Relaxed point defects in In3Te4 (R-3m)

Each is one defect in a periodic cell, named by the atoms that it adds and removes. Nearby atoms may have rearranged, and its site needn't be the most stable one. Unless it was free, the lattice is the bulk crystal's, which may come from another functional.

One interstitial Li atom (In24LiTe32), relaxed in r2SCAN+rVV10 with the lattice free:
57
Lattice="4.2868 7.425 0 4.2868 -7.425 0 0 19.8001 -27.4165" pbc="T T T"
Te 4.271 17.304 -25.728
Te 6.439 21.06 -25.728
Te 4.321 24.729 -25.728
Te 2.152 21.031 -25.638
In 6.439 18.556 -23.861
In 4.257 14.866 -23.684
In 2.152 18.511 -23.684
In 4.335 22.291 -23.684
Te 4.271 12.354 -22.251
Te 6.439 16.11 -22.251
Te 4.321 19.779 -22.251
Te 2.152 16.081 -22.154
Li 2.152 11.131 -20.55
Te 6.439 13.606 -18.946
Te 4.271 9.908 -18.849
Te 2.152 13.577 -18.849
Te 4.321 17.333 -18.849
In 4.257 7.396 -17.416
In 6.439 11.176 -17.416
In 4.335 14.821 -17.416
In 2.152 11.131 -17.239
Te 6.439 8.656 -15.462
Te 4.271 4.958 -15.372
Te 2.152 8.627 -15.372
Te 4.321 12.383 -15.372
In 4.279 2.459 -13.653
In 6.439 6.201 -13.653
In 4.313 9.884 -13.653
In 2.152 6.181 -13.575
Te 4.313 7.429 -11.888
Te 2.152 11.131 -11.931
Te 6.439 11.111 -11.888
Te 4.278 14.854 -11.888
In 4.303 4.939 -9.875
In 2.152 8.664 -9.875
In 4.289 12.365 -9.875
In 6.439 8.656 -9.834
Te 4.307 2.475 -8.403
Te 2.152 6.181 -8.434
Te 6.439 6.168 -8.403
Te 4.285 9.9 -8.403
Te 4.307 -0.013 -5.281
Te 2.152 3.719 -5.281
Te 4.285 7.412 -5.281
Te 6.439 3.706 -5.25
In 4.303 -2.478 -3.809
In 2.152 1.231 -3.85
In 6.439 1.223 -3.809
In 4.289 4.948 -3.809
Te 4.313 -4.967 -1.795
Te 2.152 -1.224 -1.795
Te 6.439 -1.244 -1.753
Te 4.278 2.458 -1.795
In 6.439 3.706 -0.109
In 0.026 0.003 -0.03
In 4.279 0.003 -0.03
In 2.152 3.686 -0.03
